Relaxed crystal structures

BiCuI4 (Imma), relaxed in HSE06+D3:
{"group": "Imma", "cell": {"a": 8.276, "b": 8.75, "c": 11.695}, "sites": [["Bi", "4a", 0, 0, 0], ["Cu", "4e", 0, 0.25, 0.3293], ["I", "8h", 0, -0.0196, 0.2583], ["I", "8i", 0.2624, 0.25, 0.0029]]}

Bi2TeSeI2 (Pmn21), relaxed in HSE06+D3:
{"group": "Pmn2_1", "cell": {"a": 4.227, "b": 8.734, "c": 10.551}, "sites": [["Bi", "2a", 0, 0.8879, 0.129], ["Bi", "2a", 0, 0.3743, 0.3639], ["Te", "2a", 0, 0.5665, 0.0562], ["Se", "2a", 0, 0.0824, 0.4492], ["I", "2a", 0, 0.2513, 0.8259], ["I", "2a", 0, 0.7781, 0.6683]]}

BiTeI (P63mc), relaxed in HSE06+D3:
{"group": "P6_3mc", "cell": {"a": 4.278, "c": 13.497}, "sites": [["Bi", "2b", "1/3", "2/3", 0.25], ["Te", "2b", "2/3", "1/3", 0.124], ["I", "2a", 0, 0, 0.4055]]}

Bi2TeSI2 (Pmn21), relaxed in HSE06+D3:
{"group": "Pmn2_1", "cell": {"a": 4.2, "b": 8.716, "c": 10.414}, "sites": [["Bi", "2a", 0, 0.8893, 0.123], ["Bi", "2a", 0, 0.3681, 0.3628], ["Te", "2a", 0, 0.5648, 0.0561], ["S", "2a", 0, 0.0932, 0.4521], ["I", "2a", 0, 0.2404, 0.8248], ["I", "2a", 0, 0.7845, 0.6644]]}
